Relaxed crystal structures

Sr2CrTaO6 (I4/m), relaxed in r2SCAN:
{"group": "I4/m", "cell": {"a": 5.562, "c": 7.918}, "sites": [["Sr", "4d", 0, 0.5, 0.25], ["Cr", "2a", 0, 0, 0], ["Ta", "2b", 0, 0, 0.5], ["O", "4e", 0, 0, 0.2501], ["O", "8h", 0.2232, 0.2769, 0]]}

Sr2HfZrO6 (I4/m), relaxed in HSE06:
{"group": "I4/m", "cell": {"a": 5.754, "c": 8.309}, "sites": [["Sr", "4d", 0, 0.5, 0.25], ["Zr", "2a", 0, 0, 0], ["Hf", "2b", 0, 0, 0.5], ["O", "4e", 0, 0, 0.2505], ["O", "8h", 0.1951, 0.306, 0]]}

Sr2HfTiO6 (P4/mbm), relaxed in r2SCAN:
{"group": "P4/mbm", "cell": {"a": 5.629, "c": 8.056}, "sites": [["Sr", "4f", 0, 0.5, 0.2356], ["Ti", "2a", 0, 0, 0], ["Hf", "2b", 0, 0, 0.5], ["O", "4e", 0, 0, 0.2408], ["O", "4g", 0.2598, 0.7598, 0], ["O", "4h", 0.1875, 0.6875, 0.5]]}

Sr2HfTiO6 (P4cc), relaxed in r2SCAN:
{"group": "P4cc", "cell": {"a": 5.607, "c": 8.207}, "sites": [["Sr", "4c", 0, 0.5, 0.26], ["Ti", "2a", 0, 0, 0.0239], ["Hf", "2b", 0.5, 0.5, 0.0059], ["O", "2a", 0, 0, 0.2469], ["O", "2b", 0.5, 0.5, 0.2548], ["O", "8d", 0.2006, 0.2845, 0.0027]]}
